Relaxed crystal structures

PrPdSb2 (P4/nmm), relaxed in r2SCAN+rVV10:
{"group": "P4/nmm", "origin": 2, "cell": {"a": 4.47, "c": 9.97}, "sites": [["Pr", "2c", 0.25, 0.25, 0.2493], ["Pd", "2a", 0.75, 0.25, 0], ["Sb", "2b", 0.75, 0.25, 0.5], ["Sb", "2c", 0.25, 0.25, 0.8516]]}

NiPdSb2 (P-3m1), relaxed in r2SCAN+rVV10:
{"group": "P-3m1", "cell": {"a": 3.987, "c": 5.407}, "sites": [["Ni", "1a", 0, 0, 0], ["Pd", "1b", 0, 0, 0.5], ["Sb", "2d", "1/3", "2/3", 0.2225]]}

NiRuSb2 (P21/m), relaxed in r2SCAN+rVV10:
{"group": "P2_1/m", "cell": {"a": 5.516, "b": 3.927, "c": 6.538, "beta": 89.53}, "sites": [["Ru", "2e", 0.001, 0.25, 0.2066], ["Ni", "2e", 0.5079, 0.25, 0.2752], ["Sb", "2e", 0.2157, 0.25, 0.5836], ["Sb", "2e", 0.7038, 0.25, 0.904]]}

RuSb2Te (P21/c), relaxed in r2SCAN+rVV10:
{"group": "P2_1/n", "cell": {"a": 9.284, "b": 9.349, "c": 9.27, "beta": 89.94}, "sites": [["Ru", "4e", 0.2507, 0.2508, 0.2508], ["Ru", "4e", 0.7501, 0.2496, 0.251], ["Te", "4e", 0.0013, 0.3418, 0.1528], ["Sb", "4e", 0.0009, 0.3252, 0.8412], ["Te", "4e", 0.3413, 0.1519, 0.0008], ["Sb", "4e", 0.3265, 0.8402, -0.001], ["Sb", "4e", 0.1531, 0.0017, 0.3403], ["Sb", "4e", 0.8468, 0.0003, 0.3401]]}

RuRhSb2 (P21/m), relaxed in r2SCAN+rVV10:
{"group": "P2_1/m", "cell": {"a": 5.828, "b": 3.867, "c": 6.507, "beta": 89.84}, "sites": [["Ru", "2e", 0.004, 0.25, 0.2019], ["Rh", "2e", 0.5059, 0.25, 0.2934], ["Sb", "2e", 0.193, 0.25, 0.5848], ["Sb", "2e", 0.7038, 0.25, 0.9109]]}

RuIrSb2 (P21/m), relaxed in r2SCAN+rVV10:
{"group": "P2_1/m", "cell": {"a": 5.798, "b": 3.911, "c": 6.526, "beta": 89.85}, "sites": [["Ru", "2e", 0.0027, 0.25, 0.2038], ["Ir", "2e", 0.5048, 0.25, 0.2898], ["Sb", "2e", 0.1942, 0.25, 0.5863], ["Sb", "2e", 0.7035, 0.25, 0.9103]]}

IrSb (P63/mmc), relaxed in r2SCAN+rVV10:
{"group": "P6_3/mmc", "cell": {"a": 4.014, "c": 5.545}, "sites": [["Ir", "2a", 0, 0, 0], ["Sb", "2c", "1/3", "2/3", 0.25]]}

RuIrSb2 (P21/m), relaxed in r2SCAN:
{"group": "P2_1/m", "cell": {"a": 5.807, "b": 3.925, "c": 6.568, "beta": 89.82}, "sites": [["Ru", "2e", 0.0017, 0.25, 0.2048], ["Ir", "2e", 0.504, 0.25, 0.2877], ["Sb", "2e", 0.1956, 0.25, 0.5858], ["Sb", "2e", 0.7047, 0.25, 0.9106]]}

OsSb2Te (P21/c), relaxed in r2SCAN+rVV10:
{"group": "P2_1/n", "cell": {"a": 9.307, "b": 9.385, "c": 9.29, "beta": 89.95}, "sites": [["Os", "4e", 0.2505, 0.2507, 0.251], ["Os", "4e", 0.7498, 0.2495, 0.2511], ["Te", "4e", 0.0009, 0.3421, 0.1526], ["Sb", "4e", 0.0006, 0.3243, 0.842], ["Te", "4e", 0.3411, 0.1514, 0.0007], ["Sb", "4e", 0.326, 0.8413, -0.001], ["Sb", "4e", 0.1525, 0.0012, 0.3404], ["Sb", "4e", 0.8473, 0.0003, 0.3403]]}

RuRhSb2 (Pmn21), relaxed in r2SCAN+rVV10:
{"group": "Pmn2_1", "cell": {"a": 3.86, "b": 5.844, "c": 6.486}, "sites": [["Ru", "2a", 0, 0.7547, 0.202], ["Rh", "2a", 0, 0.2556, 0.2971], ["Sb", "2a", 0, 0.9486, 0.5855], ["Sb", "2a", 0, 0.4463, 0.9118]]}

TcRhSb2 (Pmn21), relaxed in r2SCAN+rVV10:
{"group": "Pmn2_1", "cell": {"a": 3.588, "b": 6.091, "c": 6.76}, "sites": [["Tc", "2a", 0, 0.7549, 0.2], ["Rh", "2a", 0, 0.2514, 0.2925], ["Sb", "2a", 0, 0.9447, 0.5664], ["Sb", "2a", 0, 0.4549, 0.9234]]}

TcSb (Pnma), relaxed in r2SCAN+rVV10:
{"group": "Pnma", "cell": {"a": 6.67, "b": 3.294, "c": 6.629}, "sites": [["Tc", "4c", 0.014, 0.25, 0.1872], ["Sb", "4c", 0.1944, 0.25, 0.5624]]}

RuRhSb2 (Pmc21), relaxed in r2SCAN+rVV10:
{"group": "Pmc2_1", "cell": {"a": 3.864, "b": 6.468, "c": 5.856}, "sites": [["Ru", "2a", 0, 0.9525, 0.005], ["Rh", "2b", 0.5, 0.5497, 0.9956], ["Sb", "2a", 0, 0.3343, 0.195], ["Sb", "2b", 0.5, 0.1584, 0.8006]]}

RuRhSb2 (P21), relaxed in r2SCAN+rVV10:
{"group": "P2_1", "cell": {"a": 5.366, "b": 5.144, "c": 5.208, "beta": 98.78}, "sites": [["Ru", "2a", 0.1399, 0.135, 0.9108], ["Rh", "2a", 0.6975, 0.306, 0.5382], ["Sb", "2a", 0.8138, 0.8025, 0.5712], ["Sb", "2a", 0.3346, 0.6567, 0.9605]]}
